Relaxed surfaces of BaLu2S4 (Pnma)

Miller indices refer to the conventional cell with roughly a = 12.2 Å, b = 4.0 Å, c = 14.4 Å. A slab's termination, or an adsorbate's site, needn't be the most stable one. Unless it was free, the lattice is the bulk crystal's, which may come from another functional.

A (100) slab (12 Ba, 24 Lu and 48 S atoms), relaxed in r2SCAN:
84
Lattice="11.8769 0 0 0 14.3041 0 0 0 28.1901" pbc="T T F"
Ba 8.924 13.426 7.82
Ba 2.705 4.629 8.42
Ba 7.185 4.634 8.442
S 8.823 1.981 8.524
S 1.043 2.155 8.573
S 4.974 2.453 8.668
S 4.966 6.797 9.471
S 1.001 6.887 9.557
S 8.9 6.881 9.559
S 2.982 13.161 9.935
S 6.937 13.2 9.941
S 10.859 13.285 9.951
Lu 2.962 1.422 10.206
Lu 10.962 1.685 10.215
Lu 6.856 1.497 10.334
Lu 2.965 8.498 10.348
Lu 10.889 8.487 10.341
Lu 6.943 8.494 10.362
S 8.913 10.213 10.695
S 4.96 10.133 10.78
S 0.984 10.156 10.788
S 2.953 4.043 11.418
S 6.963 4.054 11.421
S 10.877 4.073 11.441
Lu 1.024 12.733 11.604
Lu 4.897 12.69 11.632
Lu 8.917 12.767 11.768
S 0.989 1.044 12.042
S 4.932 1.006 12.078
S 8.9 1.086 12.06
Lu 4.94 5.639 12.107
Lu 0.974 5.654 12.097
Lu 8.938 5.67 12.122
S 2.987 7.425 12.632
S 6.921 7.426 12.645
S 10.887 7.452 12.646
S 2.964 12.037 13.506
S 6.921 12.051 13.497
S 10.9 12.059 13.484
Ba 0.992 9.515 14.005
Ba 4.961 9.5 14.043
Ba 8.906 9.519 14.043
Ba 2.957 2.348 14.147
Ba 10.889 2.366 14.147
Ba 6.926 2.363 14.185
S 0.997 4.899 14.693
S 4.954 4.885 14.684
S 8.894 4.907 14.706
S 0.997 0.274 15.545
S 8.908 0.3 15.544
S 4.931 0.273 15.558
S 2.986 8.158 16.112
S 6.929 8.196 16.148
S 10.895 8.238 16.13
Lu 2.978 12.791 16.083
Lu 6.944 12.806 16.093
Lu 10.857 12.822 16.068
Lu 10.878 5.615 16.422
Lu 3.021 5.538 16.558
Lu 6.894 5.581 16.586
S 8.918 11.225 16.749
S 0.955 11.206 16.77
S 4.965 11.195 16.772
S 2.957 2.981 17.41
S 6.934 3.004 17.402
S 10.882 3.061 17.495
Lu 0.975 1.342 17.828
Lu 4.953 1.346 17.842
Lu 8.906 1.335 17.849
Lu 1.062 8.649 17.856
Lu 4.956 8.574 17.984
Lu 8.833 8.837 17.975
S 0.981 6.048 18.249
S 8.935 6.133 18.239
S 4.936 6.009 18.255
S 6.917 14.039 18.633
S 10.895 14.033 18.631
S 2.952 13.949 18.719
S 2.944 9.605 19.522
S 6.875 9.307 19.617
S 10.971 9.133 19.666
Ba 0.733 11.786 19.748
Ba 5.213 11.781 19.771
Ba 10.871 6.274 20.37
